Relaxed structures from a DFT study of Si at the Σ17 (410)[001] symmetric tilt grain boundary in fcc Cu

They can include metastable forms and reference structures, such as a clean host or a free molecule. Learned potentials proposed many of the starting structures, and made any amorphous part.

A periodic cell (Cu161Si), relaxed in r2SCAN with the first 27 atoms held:
162
Lattice="5.3635 -7.3714 0 5.3635 7.3714 0 0 0 23.923" pbc="T T T"
Cu 3.576 -4.219 0
Cu 7.151 -4.219 0
Cu 1.788 -2.368 0
Cu 5.363 -2.368 0
Cu 8.939 -2.368 0
Cu 3.576 -0.563 0
Cu 7.151 -0.563 0
Cu 5.363 3.152 0
Cu 5.363 6.808 0
Cu 5.363 -5.794 1.153
Cu 3.576 1.577 1.153
Cu 7.151 1.577 1.153
Cu 1.788 -0.205 1.53
Cu 5.363 -0.205 1.53
Cu 8.939 -0.205 1.53
Cu 3.576 -2.046 1.851
Cu 7.151 -2.046 1.851
Cu 5.363 5.325 1.851
Cu 3.576 -2.046 22.072
Cu 7.151 -2.046 22.072
Cu 5.363 5.325 22.072
Cu 1.788 -0.205 22.393
Cu 5.363 -0.205 22.393
Cu 8.939 -0.205 22.393
Cu 5.363 -5.794 22.77
Cu 3.576 1.577 22.77
Cu 7.151 1.577 22.77
Cu 5.364 -3.662 2.196
Cu 3.576 3.709 2.193
Cu 7.151 3.71 2.193
Cu 1.787 2.006 2.733
Cu 5.365 2.006 2.732
Cu 8.941 2.006 2.734
Cu 5.364 -7.181 3.203
Cu 3.576 0.192 3.203
Cu 7.155 0.193 3.203
Cu 1.788 -1.552 3.612
Cu 8.945 -1.552 3.611
Cu 5.366 -1.549 3.61
Cu 3.575 -3.252 4.022
Cu 7.157 -3.252 4.022
Cu 5.366 4.118 4.023
Cu 5.368 -4.971 4.434
Cu 3.577 2.4 4.433
Cu 7.155 2.401 4.434
Cu 1.788 0.648 4.891
Cu 5.366 0.649 4.889
Cu 8.948 0.648 4.893
Cu 3.575 -1.098 5.348
Cu 7.162 -1.097 5.347
Cu 5.369 6.27 5.356
Cu 5.37 -2.832 5.755
Cu 3.58 4.544 5.777
Cu 7.157 4.543 5.779
Cu 3.584 -4.553 6.18
Cu 7.157 -4.553 6.18
Cu 5.367 2.822 6.176
Cu 5.371 -6.277 6.612
Cu 3.578 1.095 6.603
Cu 7.16 1.094 6.602
Cu 1.794 -0.661 7.072
Cu 8.948 -0.661 7.073
Cu 5.372 -0.649 7.056
Cu 3.587 -2.405 7.519
Cu 7.157 -2.403 7.521
Cu 5.37 4.955 7.534
Cu 5.372 -4.117 7.937
Cu 7.17 3.247 7.932
Cu 3.572 3.251 7.933
Cu 1.794 1.539 8.35
Cu 8.948 1.538 8.35
Cu 5.371 1.575 8.335
Cu 3.585 -0.188 8.752
Cu 7.16 -0.186 8.754
Cu 5.372 7.154 8.758
Si 5.372 -1.968 9.153
Cu 1.808 -2.028 9.253
Cu 8.939 -2.026 9.259
Cu 3.635 -3.711 9.76
Cu 7.111 -3.708 9.762
Cu 5.373 3.651 9.77
Cu 5.373 -5.39 10.097
Cu 3.559 2.061 10.111
Cu 7.187 2.061 10.111
Cu 1.809 0.175 10.438
Cu 8.941 0.177 10.443
Cu 5.372 0.257 10.417
Cu 3.698 -1.587 10.799
Cu 7.047 -1.583 10.798
Cu 5.379 5.786 10.815
Cu 3.55 4.226 11.878
Cu 7.193 4.221 11.904
Cu 5.378 -6.825 11.969
Cu 3.582 0.566 11.959
Cu 7.161 0.567 11.959
Cu 1.785 2.362 11.961
Cu 5.369 2.383 11.968
Cu 8.963 2.361 11.961
Cu 5.374 -3.171 12.183
Cu 3.549 -1.572 13.112
Cu 7.202 -1.573 13.11
Cu 5.37 5.773 13.117
Cu 1.796 0.204 13.499
Cu 5.372 0.197 13.482
Cu 8.951 0.207 13.494
Cu 5.374 -5.334 13.822
Cu 3.584 2.039 13.816
Cu 7.158 2.042 13.814
Cu 3.579 -3.711 14.16
Cu 7.167 -3.711 14.16
Cu 5.369 3.653 14.169
Cu 1.788 -2.008 14.71
Cu 5.374 -2.006 14.68
Cu 8.955 -2.006 14.714
Cu 3.585 -0.196 15.169
Cu 7.16 -0.195 15.166
Cu 5.37 7.175 15.169
Cu 1.796 1.548 15.58
Cu 5.371 1.543 15.575
Cu 8.946 1.549 15.579
Cu 5.371 -4.121 15.988
Cu 3.582 3.246 15.987
Cu 7.159 3.246 15.987
Cu 3.585 -2.405 16.399
Cu 7.155 -2.405 16.399
Cu 5.371 4.964 16.409
Cu 1.795 -0.652 16.861
Cu 5.369 -0.657 16.855
Cu 8.944 -0.651 16.862
Cu 5.368 -6.275 17.315
Cu 3.581 1.095 17.317
Cu 7.156 1.094 17.316
Cu 3.58 -4.547 17.74
Cu 7.157 -4.547 17.742
Cu 5.368 2.821 17.739
Cu 5.367 -2.828 18.148
Cu 3.578 4.544 18.147
Cu 7.157 4.544 18.147
Cu 3.58 -1.099 18.572
Cu 7.154 -1.1 18.572
Cu 5.368 6.274 18.573
Cu 5.367 0.648 19.027
Cu 1.791 0.651 19.03
Cu 8.942 0.65 19.029
Cu 5.365 -4.969 19.488
Cu 3.578 2.403 19.487
Cu 7.153 2.402 19.486
Cu 3.577 -3.252 19.901
Cu 7.152 -3.252 19.901
Cu 5.366 4.12 19.899
Cu 1.79 -1.551 20.309
Cu 5.365 -1.551 20.31
Cu 8.94 -1.551 20.31
Cu 5.364 -7.18 20.72
Cu 3.578 0.192 20.719
Cu 7.152 0.192 20.719
Cu 1.789 2.006 21.189
Cu 5.365 2.005 21.186
Cu 8.939 2.006 21.189
Cu 5.364 -3.661 21.729
Cu 3.576 3.71 21.728
Cu 7.152 3.711 21.727

A periodic cell (Cu161Si), relaxed in r2SCAN with the first 27 atoms held:
162
Lattice="5.3635 -7.3714 0 5.3635 7.3714 0 0 0 23.923" pbc="T T T"
Cu 3.576 -4.219 0
Cu 7.151 -4.219 0
Cu 1.788 -2.368 0
Cu 5.363 -2.368 0
Cu 8.939 -2.368 0
Cu 3.576 -0.563 0
Cu 7.151 -0.563 0
Cu 5.363 3.152 0
Cu 5.363 6.808 0
Cu 5.363 -5.794 1.153
Cu 3.576 1.577 1.153
Cu 7.151 1.577 1.153
Cu 1.788 -0.205 1.53
Cu 5.363 -0.205 1.53
Cu 8.939 -0.205 1.53
Cu 3.576 -2.046 1.851
Cu 7.151 -2.046 1.851
Cu 5.363 5.325 1.851
Cu 3.576 -2.046 22.072
Cu 7.151 -2.046 22.072
Cu 5.363 5.325 22.072
Cu 1.788 -0.205 22.393
Cu 5.363 -0.205 22.393
Cu 8.939 -0.205 22.393
Cu 5.363 -5.794 22.77
Cu 3.576 1.577 22.77
Cu 7.151 1.577 22.77
Cu 5.364 -3.663 2.195
Cu 3.574 3.708 2.192
Cu 7.153 3.708 2.191
Cu 1.787 2.002 2.733
Cu 5.363 2.005 2.725
Cu 8.941 2.002 2.733
Cu 5.365 -7.184 3.204
Cu 3.574 0.187 3.2
Cu 7.155 0.187 3.199
Cu 1.788 -1.557 3.606
Cu 5.366 -1.555 3.605
Cu 8.944 -1.557 3.606
Cu 3.576 -3.258 4.02
Cu 7.155 -3.258 4.02
Cu 5.365 4.111 4.015
Cu 5.366 -4.977 4.435
Cu 3.579 2.393 4.428
Cu 7.153 2.393 4.428
Cu 1.791 0.638 4.892
Cu 5.367 0.647 4.878
Cu 8.943 0.639 4.891
Cu 3.576 -1.105 5.339
Cu 7.161 -1.104 5.338
Cu 5.368 6.26 5.349
Cu 5.369 -2.832 5.761
Cu 3.59 4.534 5.765
Cu 7.149 4.535 5.766
Cu 3.575 -4.563 6.171
Cu 7.163 -4.565 6.171
Cu 5.37 2.811 6.173
Cu 5.371 -6.298 6.601
Cu 3.584 1.081 6.607
Cu 7.155 1.082 6.606
Cu 5.371 -0.646 7.031
Cu 1.797 -0.673 7.067
Cu 8.947 -0.672 7.065
Cu 3.572 -2.415 7.489
Cu 7.172 -2.415 7.486
Cu 5.373 4.952 7.534
Cu 5.372 -4.147 7.893
Cu 3.591 3.237 7.921
Cu 7.152 3.238 7.922
Cu 1.806 1.514 8.335
Cu 5.37 1.541 8.348
Cu 8.939 1.515 8.333
Cu 5.375 7.141 8.75
Cu 3.593 -0.219 8.767
Cu 7.153 -0.218 8.762
Cu 5.376 -1.999 9.115
Cu 8.916 -2.03 9.249
Cu 1.833 -2.031 9.256
Cu 3.604 -3.738 9.677
Cu 7.142 -3.737 9.676
Cu 5.372 3.65 9.765
Cu 5.373 -5.392 10.045
Cu 7.179 2.049 10.109
Cu 3.567 2.05 10.111
Cu 1.812 0.167 10.435
Cu 5.376 0.217 10.423
Cu 8.936 0.168 10.431
Cu 3.713 -1.657 10.832
Cu 7.049 -1.653 10.829
Cu 5.371 5.788 10.801
Cu 5.372 -6.81 11.945
Cu 3.645 -4.931 11.933
Cu 7.1 -4.93 11.934
Cu 3.571 0.559 11.948
Cu 7.18 0.561 11.95
Cu 3.642 4.213 11.943
Cu 7.11 4.216 11.906
Cu 5.375 2.345 11.955
Si 5.369 -3.119 12.376
Cu 3.557 -1.566 13.135
Cu 7.179 -1.566 13.134
Cu 5.379 5.804 13.113
Cu 1.793 0.219 13.489
Cu 5.373 0.228 13.488
Cu 8.952 0.214 13.491
Cu 5.371 -5.334 13.822
Cu 7.171 2.046 13.799
Cu 3.576 2.05 13.796
Cu 5.373 3.662 14.148
Cu 3.571 -3.707 14.195
Cu 7.17 -3.706 14.193
Cu 1.782 -1.993 14.721
Cu 5.369 -1.983 14.731
Cu 8.963 -1.995 14.713
Cu 3.58 -0.18 15.176
Cu 7.161 -0.184 15.176
Cu 5.372 7.188 15.172
Cu 1.798 1.553 15.583
Cu 5.37 1.554 15.573
Cu 8.945 1.552 15.583
Cu 5.371 -4.119 16.012
Cu 3.587 3.252 15.984
Cu 7.152 3.251 15.986
Cu 3.575 -2.394 16.414
Cu 7.166 -2.394 16.412
Cu 5.37 4.972 16.412
Cu 1.79 -0.641 16.871
Cu 5.369 -0.642 16.868
Cu 8.95 -0.642 16.869
Cu 5.37 -6.269 17.323
Cu 3.582 1.103 17.322
Cu 7.155 1.103 17.321
Cu 3.576 -4.541 17.746
Cu 7.163 -4.541 17.745
Cu 5.368 2.826 17.742
Cu 5.368 -2.816 18.151
Cu 3.583 4.549 18.15
Cu 7.152 4.549 18.151
Cu 3.577 -1.092 18.579
Cu 7.158 -1.09 18.578
Cu 5.367 6.28 18.579
Cu 1.791 0.658 19.035
Cu 5.367 0.656 19.035
Cu 8.943 0.659 19.035
Cu 5.366 -4.961 19.49
Cu 3.579 2.407 19.492
Cu 7.153 2.407 19.492
Cu 3.578 -3.247 19.901
Cu 7.153 -3.247 19.901
Cu 5.366 4.123 19.902
Cu 1.788 -1.548 20.312
Cu 5.365 -1.547 20.312
Cu 8.941 -1.548 20.311
Cu 5.364 -7.175 20.722
Cu 3.576 0.196 20.722
Cu 7.153 0.196 20.721
Cu 1.788 2.011 21.192
Cu 5.364 2.009 21.192
Cu 8.94 2.011 21.193
Cu 5.364 -3.66 21.731
Cu 3.576 3.711 21.728
Cu 7.152 3.712 21.729

A slab (Cu162Si), relaxed in r2SCAN with the first 27 atoms held:
163
Lattice="5.3635 -7.3714 0 5.3635 7.3714 0 0 0 35.94" pbc="T T F"
Cu 3.577 -2.036 16.774
Cu 7.152 -2.036 16.774
Cu 5.364 5.335 16.774
Cu 1.789 -0.191 17.088
Cu 5.364 -0.191 17.088
Cu 8.94 -0.191 17.088
Cu 5.364 -5.777 17.466
Cu 3.577 1.594 17.466
Cu 7.152 1.594 17.466
Cu 3.577 -4.198 18.611
Cu 7.152 -4.198 18.611
Cu 1.789 -2.352 18.621
Cu 5.364 -2.352 18.621
Cu 8.94 -2.352 18.621
Cu 3.577 -0.542 18.62
Cu 7.152 -0.542 18.62
Cu 5.364 3.173 18.611
Cu 5.364 6.829 18.62
Cu 5.364 -5.769 19.77
Cu 3.577 1.602 19.77
Cu 7.152 1.602 19.77
Cu 1.789 -0.186 20.148
Cu 5.364 -0.186 20.148
Cu 8.94 -0.186 20.148
Cu 3.577 -2.028 20.471
Cu 7.152 -2.028 20.471
Cu 5.364 5.343 20.471
Si 5.375 -1.026 6.196
Cu 7.094 0.65 6.45
Cu 5.373 -6.638 6.467
Cu 3.656 0.652 6.45
Cu 1.837 2.386 6.841
Cu 8.91 2.386 6.841
Cu 5.377 2.416 6.854
Cu 5.374 -3.231 7.13
Cu 3.611 4.104 7.253
Cu 7.138 4.108 7.254
Cu 7.217 -1.552 7.582
Cu 3.535 -1.548 7.589
Cu 5.373 5.859 7.622
Cu 1.794 0.199 8.028
Cu 8.953 0.198 8.03
Cu 5.376 0.261 8.193
Cu 5.372 -5.365 8.498
Cu 3.576 1.973 8.534
Cu 7.175 1.974 8.535
Cu 3.593 -3.651 8.932
Cu 7.153 -3.651 8.93
Cu 5.375 3.715 8.955
Cu 1.793 -1.925 9.363
Cu 5.374 -1.932 9.358
Cu 8.955 -1.926 9.362
Cu 3.563 -0.202 9.814
Cu 7.183 -0.203 9.815
Cu 5.373 7.181 9.803
Cu 1.786 1.533 10.246
Cu 8.96 1.533 10.247
Cu 5.372 1.557 10.289
Cu 5.372 -4.102 10.667
Cu 3.574 3.271 10.685
Cu 7.17 3.269 10.684
Cu 3.584 -2.371 11.101
Cu 7.159 -2.372 11.102
Cu 5.372 4.995 11.112
Cu 1.788 -0.64 11.547
Cu 5.37 -0.635 11.539
Cu 8.954 -0.641 11.545
Cu 5.37 -6.268 11.994
Cu 3.573 1.101 11.992
Cu 7.165 1.1 11.991
Cu 3.587 -4.538 12.423
Cu 7.152 -4.539 12.422
Cu 5.37 2.84 12.438
Cu 5.369 -2.81 12.836
Cu 3.575 4.557 12.843
Cu 7.163 4.56 12.845
Cu 3.58 -1.08 13.272
Cu 7.157 -1.08 13.271
Cu 5.367 6.289 13.271
Cu 1.79 0.663 13.718
Cu 5.368 0.664 13.715
Cu 8.945 0.663 13.718
Cu 5.367 -4.959 14.175
Cu 3.577 2.411 14.171
Cu 7.158 2.411 14.171
Cu 3.583 -3.24 14.592
Cu 7.15 -3.239 14.592
Cu 5.366 4.137 14.593
Cu 1.792 -1.539 15.008
Cu 5.366 -1.536 15.002
Cu 8.94 -1.538 15.009
Cu 5.366 -7.167 15.417
Cu 3.578 0.206 15.418
Cu 7.153 0.206 15.417
Cu 1.79 2.018 15.881
Cu 5.366 2.019 15.879
Cu 8.941 2.018 15.88
Cu 5.364 -3.648 16.424
Cu 3.577 3.722 16.416
Cu 7.153 3.722 16.417
Cu 5.364 -3.641 20.82
Cu 3.577 3.73 20.82
Cu 7.152 3.73 20.82
Cu 1.79 2.025 21.354
Cu 5.365 2.025 21.355
Cu 8.94 2.025 21.354
Cu 5.365 -7.158 21.819
Cu 3.577 0.213 21.818
Cu 7.152 0.213 21.818
Cu 1.789 -1.532 22.236
Cu 5.365 -1.532 22.235
Cu 8.941 -1.532 22.236
Cu 3.576 -3.234 22.647
Cu 7.153 -3.234 22.647
Cu 5.365 4.139 22.649
Cu 5.365 -4.95 23.061
Cu 3.578 2.421 23.063
Cu 7.153 2.421 23.063
Cu 1.792 0.674 23.513
Cu 5.367 0.674 23.514
Cu 8.942 0.674 23.513
Cu 3.58 -1.072 23.966
Cu 7.155 -1.072 23.966
Cu 5.368 6.3 23.967
Cu 5.369 -2.804 24.403
Cu 3.581 4.568 24.403
Cu 7.157 4.568 24.403
Cu 3.582 -4.525 24.815
Cu 7.158 -4.525 24.815
Cu 5.37 2.847 24.816
Cu 5.37 -6.252 25.241
Cu 3.583 1.119 25.242
Cu 7.158 1.119 25.242
Cu 1.796 -0.624 25.69
Cu 5.371 -0.624 25.691
Cu 8.946 -0.624 25.69
Cu 3.584 -2.36 26.14
Cu 7.158 -2.36 26.14
Cu 5.371 5.011 26.139
Cu 5.371 -4.079 26.572
Cu 3.583 3.293 26.572
Cu 7.16 3.293 26.572
Cu 1.795 1.575 26.98
Cu 5.37 1.575 26.98
Cu 8.946 1.575 26.979
Cu 3.583 -0.177 27.397
Cu 7.158 -0.177 27.396
Cu 5.37 7.195 27.395
Cu 1.796 -1.97 27.901
Cu 5.37 -1.969 27.902
Cu 8.945 -1.97 27.901
Cu 3.583 -3.678 28.322
Cu 7.158 -3.678 28.322
Cu 5.371 3.693 28.321
Cu 5.37 -5.403 28.678
Cu 3.583 1.969 28.678
Cu 7.158 1.969 28.678
Cu 1.796 0.255 29.066
Cu 5.371 0.256 29.067
Cu 8.946 0.255 29.066
Cu 3.583 -1.431 29.455
Cu 7.157 -1.431 29.454
Cu 5.371 5.94 29.453

A slab (Cu161Si), relaxed in r2SCAN with the first 27 atoms held:
162
Lattice="5.3635 -7.3714 0 5.3635 7.3714 0 0 0 35.94" pbc="T T F"
Cu 3.577 -2.036 16.774
Cu 7.152 -2.036 16.774
Cu 5.364 5.335 16.774
Cu 1.789 -0.191 17.088
Cu 5.364 -0.191 17.088
Cu 8.94 -0.191 17.088
Cu 5.364 -5.777 17.466
Cu 3.577 1.594 17.466
Cu 7.152 1.594 17.466
Cu 3.577 -4.198 18.611
Cu 7.152 -4.198 18.611
Cu 1.789 -2.352 18.621
Cu 5.364 -2.352 18.621
Cu 8.94 -2.352 18.621
Cu 3.577 -0.542 18.62
Cu 7.152 -0.542 18.62
Cu 5.364 3.173 18.611
Cu 5.364 6.829 18.62
Cu 5.364 -5.769 19.77
Cu 3.577 1.602 19.77
Cu 7.152 1.602 19.77
Cu 1.789 -0.186 20.148
Cu 5.364 -0.186 20.148
Cu 8.94 -0.186 20.148
Cu 3.577 -2.028 20.471
Cu 7.152 -2.028 20.471
Cu 5.364 5.343 20.471
Cu 5.384 -6.647 6.468
Cu 3.575 0.725 6.47
Cu 7.168 0.663 6.497
Cu 3.601 -4.95 6.856
Cu 1.796 2.406 6.85
Cu 5.365 2.419 6.857
Cu 5.42 -3.181 7.247
Cu 7.164 4.115 7.244
Cu 3.542 4.189 7.246
Cu 3.553 -1.517 7.613
Si 7.166 -1.487 7.644
Cu 5.409 5.853 7.613
Cu 1.797 0.203 8.043
Cu 5.362 0.165 8.018
Cu 8.967 0.169 8.023
Cu 5.37 -5.386 8.521
Cu 3.591 1.985 8.52
Cu 7.164 1.986 8.523
Cu 3.598 -3.639 8.937
Cu 5.365 3.735 8.936
Cu 7.162 -3.648 8.958
Cu 1.8 -1.923 9.369
Cu 5.377 -1.914 9.383
Cu 8.947 -1.912 9.382
Cu 3.583 -0.193 9.808
Cu 7.161 -0.2 9.806
Cu 5.377 7.178 9.81
Cu 1.799 1.536 10.245
Cu 5.375 1.528 10.236
Cu 8.946 1.525 10.238
Cu 5.366 -4.107 10.678
Cu 3.593 3.266 10.679
Cu 7.16 3.267 10.671
Cu 3.584 -2.369 11.11
Cu 7.16 -2.374 11.124
Cu 5.374 5.003 11.11
Cu 1.798 -0.635 11.546
Cu 5.365 -0.631 11.556
Cu 8.952 -0.631 11.557
Cu 5.372 -6.268 11.993
Cu 3.582 1.104 11.993
Cu 7.158 1.097 11.986
Cu 3.579 -4.542 12.418
Cu 7.159 -4.539 12.421
Cu 5.373 2.827 12.417
Cu 5.366 -2.811 12.841
Cu 3.587 4.558 12.84
Cu 7.157 4.556 12.841
Cu 3.578 -1.078 13.277
Cu 7.158 -1.078 13.272
Cu 5.372 6.293 13.277
Cu 1.792 0.666 13.717
Cu 5.367 0.667 13.723
Cu 8.946 0.669 13.722
Cu 5.368 -4.955 14.172
Cu 3.58 2.415 14.172
Cu 7.156 2.412 14.169
Cu 3.579 -3.239 14.588
Cu 7.155 -3.238 14.589
Cu 5.367 4.133 14.588
Cu 1.791 -1.537 15.008
Cu 5.368 -1.536 15.005
Cu 8.942 -1.536 15.005
Cu 5.366 -7.163 15.418
Cu 3.578 0.208 15.418
Cu 7.154 0.209 15.415
Cu 1.79 2.019 15.879
Cu 5.365 2.022 15.882
Cu 8.941 2.022 15.882
Cu 5.365 -3.647 16.422
Cu 3.577 3.724 16.421
Cu 7.152 3.723 16.417
Cu 5.364 -3.642 20.822
Cu 3.577 3.729 20.821
Cu 7.152 3.73 20.824
Cu 1.79 2.025 21.355
Cu 5.365 2.025 21.356
Cu 8.94 2.025 21.356
Cu 5.364 -7.158 21.819
Cu 3.577 0.213 21.819
Cu 7.153 0.214 21.819
Cu 1.789 -1.531 22.236
Cu 5.365 -1.532 22.235
Cu 8.94 -1.532 22.236
Cu 3.577 -3.233 22.649
Cu 7.153 -3.234 22.648
Cu 5.364 4.138 22.649
Cu 5.365 -4.95 23.064
Cu 3.577 2.421 23.064
Cu 7.153 2.421 23.065
Cu 1.791 0.673 23.514
Cu 5.367 0.674 23.515
Cu 8.942 0.674 23.515
Cu 3.58 -1.072 23.967
Cu 7.155 -1.072 23.968
Cu 5.367 6.3 23.967
Cu 5.369 -2.804 24.404
Cu 3.58 4.568 24.404
Cu 7.157 4.568 24.403
Cu 3.582 -4.525 24.816
Cu 7.158 -4.525 24.816
Cu 5.369 2.846 24.816
Cu 5.37 -6.253 25.243
Cu 3.582 1.119 25.243
Cu 7.158 1.119 25.243
Cu 1.795 -0.624 25.692
Cu 5.37 -0.624 25.692
Cu 8.946 -0.624 25.692
Cu 3.583 -2.36 26.14
Cu 7.158 -2.36 26.142
Cu 5.371 5.011 26.14
Cu 5.371 -4.079 26.573
Cu 3.583 3.293 26.573
Cu 7.159 3.293 26.573
Cu 1.794 1.575 26.981
Cu 5.37 1.575 26.981
Cu 8.946 1.575 26.981
Cu 3.582 -0.177 27.398
Cu 7.158 -0.177 27.398
Cu 5.37 7.194 27.398
Cu 1.794 -1.97 27.903
Cu 5.369 -1.97 27.903
Cu 8.946 -1.97 27.904
Cu 3.582 -3.678 28.323
Cu 7.158 -3.678 28.323
Cu 5.37 3.693 28.323
Cu 5.37 -5.402 28.679
Cu 3.582 1.97 28.679
Cu 7.157 1.969 28.679
Cu 1.795 0.256 29.068
Cu 5.37 0.256 29.068
Cu 8.946 0.255 29.068
Cu 3.582 -1.431 29.456
Cu 7.157 -1.431 29.456
Cu 5.37 5.94 29.456

A slab (Cu161Si), relaxed in r2SCAN with the first 27 atoms held:
162
Lattice="5.3635 -7.3714 0 5.3635 7.3714 0 0 0 35.94" pbc="T T F"
Cu 3.577 -2.036 16.774
Cu 7.152 -2.036 16.774
Cu 5.364 5.335 16.774
Cu 1.789 -0.191 17.088
Cu 5.364 -0.191 17.088
Cu 8.94 -0.191 17.088
Cu 5.364 -5.777 17.466
Cu 3.577 1.594 17.466
Cu 7.152 1.594 17.466
Cu 3.577 -4.198 18.611
Cu 7.152 -4.198 18.611
Cu 1.789 -2.352 18.621
Cu 5.364 -2.352 18.621
Cu 8.94 -2.352 18.621
Cu 3.577 -0.542 18.62
Cu 7.152 -0.542 18.62
Cu 5.364 3.173 18.611
Cu 5.364 6.829 18.62
Cu 5.364 -5.769 19.77
Cu 3.577 1.602 19.77
Cu 7.152 1.602 19.77
Cu 1.789 -0.186 20.148
Cu 5.364 -0.186 20.148
Cu 8.94 -0.186 20.148
Cu 3.577 -2.028 20.471
Cu 7.152 -2.028 20.471
Cu 5.364 5.343 20.471
Cu 5.375 -6.65 6.474
Cu 3.587 0.722 6.475
Cu 7.163 0.721 6.475
Cu 1.799 2.41 6.862
Cu 5.375 2.41 6.862
Cu 8.951 2.409 6.862
Cu 5.374 -3.242 7.257
Cu 3.587 4.129 7.256
Cu 7.162 4.129 7.256
Cu 3.587 -1.517 7.618
Cu 7.163 -1.517 7.619
Cu 5.375 5.855 7.618
Cu 1.798 0.189 8.033
Cu 5.374 0.19 8.033
Cu 8.951 0.189 8.033
Cu 5.374 -5.394 8.531
Cu 3.587 1.978 8.531
Cu 7.162 1.978 8.531
Cu 3.587 -3.641 8.948
Cu 7.163 -3.641 8.948
Cu 5.375 3.731 8.948
Cu 1.8 -1.916 9.367
Cu 5.376 -1.916 9.367
Cu 8.951 -1.916 9.367
Cu 3.587 -0.195 9.806
Cu 7.163 -0.195 9.806
Cu 5.375 7.177 9.807
Cu 1.799 1.534 10.245
Cu 5.375 1.534 10.246
Cu 8.95 1.534 10.245
Cu 5.375 -4.1 10.679
Cu 3.587 3.27 10.679
Cu 7.163 3.27 10.679
Cu 3.587 -2.369 11.11
Cu 7.162 -2.369 11.11
Cu 5.374 5.003 11.111
Cu 1.797 -0.636 11.544
Cu 5.373 -0.635 11.544
Cu 8.948 -0.636 11.544
Cu 5.371 -6.269 11.99
Cu 3.583 1.102 11.991
Cu 7.159 1.102 11.99
Cu 3.584 -4.539 12.421
Cu 7.159 -4.539 12.421
Cu 5.371 2.832 12.422
Cu 5.37 -2.812 12.842
Cu 3.582 4.559 12.842
Cu 7.158 4.559 12.842
Cu 3.581 -1.08 13.273
Cu 7.157 -1.081 13.273
Cu 5.369 6.291 13.273
Cu 1.792 0.663 13.716
Cu 5.368 0.663 13.715
Cu 8.944 0.663 13.716
Cu 5.368 -4.959 14.173
Cu 3.579 2.412 14.172
Cu 7.157 2.412 14.172
Cu 3.58 -3.24 14.59
Cu 7.154 -3.24 14.59
Cu 5.367 4.132 14.591
Cu 1.791 -1.538 15.007
Cu 5.367 -1.538 15.008
Cu 8.942 -1.538 15.007
Cu 5.366 -7.165 15.416
Cu 3.578 0.207 15.416
Cu 7.154 0.206 15.416
Cu 1.79 2.018 15.879
Cu 5.366 2.017 15.876
Cu 8.941 2.018 15.879
Cu 5.365 -3.648 16.422
Cu 3.577 3.723 16.42
Cu 7.153 3.723 16.419
Cu 5.365 -3.642 20.826
Cu 3.577 3.73 20.82
Cu 7.153 3.73 20.82
Cu 1.79 2.023 21.358
Cu 5.365 2.026 21.356
Cu 8.941 2.023 21.359
Cu 5.366 -7.158 21.821
Cu 3.576 0.212 21.823
Cu 7.155 0.213 21.823
Cu 1.788 -1.531 22.237
Cu 5.367 -1.531 22.231
Cu 8.943 -1.529 22.236
Cu 3.575 -3.233 22.642
Cu 7.159 -3.232 22.643
Cu 5.365 4.14 22.648
Cu 5.367 -4.952 23.064
Cu 3.583 2.418 23.061
Cu 7.15 2.419 23.061
Cu 1.794 0.669 23.52
Cu 5.367 0.668 23.515
Cu 8.941 0.67 23.52
Cu 3.583 -1.078 23.971
Cu 7.153 -1.077 23.97
Cu 5.369 6.297 23.975
Cu 5.368 -2.803 24.392
Cu 3.583 4.563 24.401
Cu 7.156 4.564 24.4
Cu 3.574 -4.524 24.802
Cu 7.162 -4.524 24.801
Cu 5.371 2.844 24.816
Cu 5.369 -6.26 25.237
Cu 3.584 1.117 25.243
Cu 7.157 1.115 25.243
Cu 1.805 -0.641 25.694
Cu 5.371 -0.627 25.698
Cu 8.938 -0.642 25.693
Cu 3.59 -2.369 26.149
Cu 7.153 -2.37 26.147
Cu 5.371 4.995 26.144
Cu 5.371 -4.077 26.546
Cu 3.568 3.29 26.579
Cu 7.175 3.291 26.579
Cu 1.789 1.568 26.96
Cu 5.372 1.575 26.977
Cu 8.954 1.568 26.959
Cu 3.572 -0.171 27.404
Cu 7.176 -0.17 27.405
Cu 5.372 7.163 27.378
Cu 1.814 -1.989 27.919
Cu 8.927 -1.984 27.913
Cu 5.376 -1.933 27.909
Cu 5.367 3.687 28.316
Cu 3.647 -3.698 28.365
Cu 7.101 -3.696 28.364
Si 5.376 -5.4 28.627
Cu 3.588 1.971 28.681
Cu 7.155 1.977 28.681
Cu 1.731 0.3 29.08
Cu 5.375 0.274 29.071
Cu 9.012 0.306 29.081
Cu 3.563 -1.381 29.465
Cu 7.187 -1.38 29.467
Cu 5.367 5.9 29.454
